Relaxed structures: P4mm BaTiO3(110) on Cc Cu2SiSe3(010)

2 cells of BaTiO3(110) on 1 of Cu2SiSe3(010), with [1-1-1] along [100]; the film is strained by −3.6% and −4.0% in the plane and +2.6% along its normal. The learned potential PET-MAD placed the film on the substrate, for up to three pairs of terminations. DFT then relaxed up to 6 Å on each side of the interface, with the rest of the substrate held and the rest of the film rigid, and the same atoms of each slab alone.

The interface (14 Ba, 16 Cu, 42 O, 24 Se, 8 Si and 14 Ti atoms), relaxed in r2SCAN+rVV10:
118
Lattice="6.6531 0 0 2.1079 6.3166 0 0 0 57.6" pbc="T T F"
Se 4.475 5.409 7.186
Se 6.721 2.44 7.344
Si 4.844 3.396 8.04
Cu 0.564 0.263 8.19
Se 3.399 2.298 9.338
Cu 5.365 6.154 9.285
Cu 1.105 3.074 9.431
Se 7.728 5.5 9.557
Cu 4.363 3.161 11.346
Se 4.387 5.552 11.4
Si 2.21 6.156 11.374
Se 6.661 2.242 11.453
Se 7.708 5.404 13.298
Se 3.349 2.386 13.367
Si 1.179 3.006 13.369
Cu 5.435 6.314 13.393
Se 6.693 2.358 15.207
Cu 2.163 6.3 15.241
Cu 4.435 3.141 15.357
Se 4.42 5.517 15.392
Cu 1.054 3.156 17.205
Se 7.73 5.544 17.231
Si 5.559 6.164 17.23
Se 3.327 2.246 17.3
Se 4.381 5.404 19.141
Se 6.676 2.386 19.21
Si 4.506 3.006 19.211
Cu 2.108 6.314 19.236
Se 3.366 2.358 21.049
Cu 5.489 6.3 21.084
Cu 1.109 3.141 21.2
Se 7.747 5.517 21.235
Cu 4.381 3.156 23.048
Se 6.654 2.246 23.143
Se 4.403 5.544 23.074
Si 2.233 6.164 23.073
Se 3.353 2.349 25.006
Se 7.707 5.407 24.979
Si 1.193 3.002 25.071
Cu 5.412 6.283 25.126
Cu 0.066 0.024 26.91
Se 6.744 2.392 26.946
Cu 4.484 3.1 26.96
Se 4.381 5.464 27.09
Se 7.677 5.576 28.844
Se 3.429 2.237 28.892
Si 5.499 6.271 28.909
Cu 1.216 3.175 28.993
O 4.849 5.801 30.35
O 6.927 2.518 30.636
Ba 0.34 0.12 31.614
Ba 4.678 3.34 31.639
O 2.548 1.74 31.971
Ti 1.223 3.203 31.999
O 6.919 4.926 31.962
Ti 3.592 0.115 32.073
O 4.805 0.984 33.196
O 2.527 4.141 33.258
O 4.651 5.671 33.282
O 6.929 2.522 33.38
O 0.299 0.138 34.748
O 4.681 3.292 34.747
Ba 2.477 1.708 34.786
Ti 5.785 1.697 34.795
Ti 3.464 4.821 34.763
Ba 6.856 4.87 34.785
O 4.719 0.92 36.157
O 6.905 2.498 36.207
O 2.44 4.074 36.161
O 4.643 5.663 36.2
Ba 0.261 0.127 37.649
Ti 3.531 0.119 37.646
Ti 1.259 3.277 37.646
Ba 4.642 3.286 37.649
O 2.516 1.708 37.653
O 6.897 4.866 37.653
O 4.735 0.923 39.117
O 6.925 2.501 39.075
O 2.462 4.081 39.117
O 4.652 5.659 39.075
O 0.326 0.129 40.538
Ba 2.451 1.706 40.534
Ti 5.721 1.698 40.531
O 4.707 3.287 40.538
Ti 3.449 4.856 40.531
Ba 6.832 4.865 40.534
O 4.735 0.921 41.961
O 6.925 2.502 42.003
O 2.462 4.08 41.961
O 4.652 5.66 42.003
Ba 0.261 0.127 43.419
Ti 3.531 0.119 43.416
O 2.516 1.708 43.424
Ti 1.259 3.277 43.416
Ba 4.642 3.286 43.419
O 6.897 4.866 43.424
O 6.925 2.501 44.846
O 4.652 5.659 44.846
O 4.735 0.923 44.888
O 2.462 4.081 44.888
O 0.315 0.132 46.315
Ba 2.462 1.699 46.272
Ti 5.718 1.665 46.321
O 4.696 3.291 46.315
Ti 3.445 4.824 46.321
Ba 6.842 4.858 46.272
O 6.934 2.513 47.704
O 4.661 5.671 47.704
O 4.789 0.966 47.783
O 2.517 4.124 47.783
Ti 3.465 0.015 49.103
Ti 1.193 3.174 49.103
O 2.6 1.789 49.222
O 6.981 4.947 49.222
Ba 0.298 0.132 49.369
Ba 4.679 3.29 49.369
O 6.888 2.484 50.404
O 4.616 5.643 50.404

The strained slab of P4mm BaTiO3(110) alone (14 Ba, 42 O and 14 Ti atoms), relaxed in r2SCAN+rVV10:
70
Lattice="6.6531 0 0 2.1079 6.3166 0 0 0 33.6" pbc="T T F"
O 6.889 2.489 6.939
O 4.615 5.647 6.939
Ba 0.302 0.14 7.978
Ba 4.683 3.298 7.976
O 2.603 1.796 8.122
O 6.983 4.955 8.122
Ti 3.472 0.025 8.228
Ti 1.199 3.183 8.228
O 4.796 0.979 9.548
O 2.524 4.137 9.548
O 6.943 2.527 9.638
O 4.67 5.685 9.639
O 0.32 0.146 11.024
Ba 2.473 1.709 11.048
Ti 5.732 1.668 11.019
O 4.7 3.305 11.024
Ti 3.46 4.826 11.019
Ba 6.854 4.867 11.048
O 4.729 0.926 12.437
O 2.457 4.085 12.436
O 6.928 2.511 12.498
O 4.655 5.669 12.498
Ba 0.265 0.131 13.913
Ti 3.535 0.122 13.91
O 2.52 1.712 13.917
Ti 1.262 3.281 13.91
Ba 4.645 3.289 13.913
O 6.901 4.87 13.917
O 6.929 2.504 15.339
O 4.656 5.663 15.339
O 4.739 0.926 15.382
O 2.466 4.085 15.382
O 0.33 0.132 16.803
Ba 2.455 1.71 16.798
Ti 5.725 1.702 16.795
O 4.71 3.291 16.803
Ti 3.453 4.86 16.795
Ba 6.836 4.869 16.798
O 4.739 0.925 18.225
O 2.466 4.083 18.225
O 6.929 2.506 18.267
O 4.656 5.664 18.267
Ba 0.265 0.131 19.684
Ti 3.535 0.122 19.681
O 2.52 1.712 19.688
Ti 1.262 3.281 19.681
Ba 4.645 3.289 19.684
O 6.901 4.87 19.688
O 6.929 2.504 21.11
O 4.656 5.663 21.11
O 4.739 0.926 21.152
O 2.466 4.085 21.152
Ba 2.465 1.703 22.537
Ba 6.846 4.861 22.537
O 0.319 0.136 22.579
Ti 5.722 1.669 22.585
O 4.699 3.295 22.579
Ti 3.449 4.827 22.585
O 4.793 0.97 24.047
O 6.938 2.517 23.968
O 2.52 4.128 24.047
O 4.665 5.675 23.968
Ti 3.469 0.019 25.367
Ti 1.196 3.177 25.367
O 2.604 1.793 25.486
O 6.985 4.951 25.486
Ba 0.302 0.136 25.633
Ba 4.682 3.294 25.633
O 6.892 2.488 26.668
O 4.619 5.646 26.668
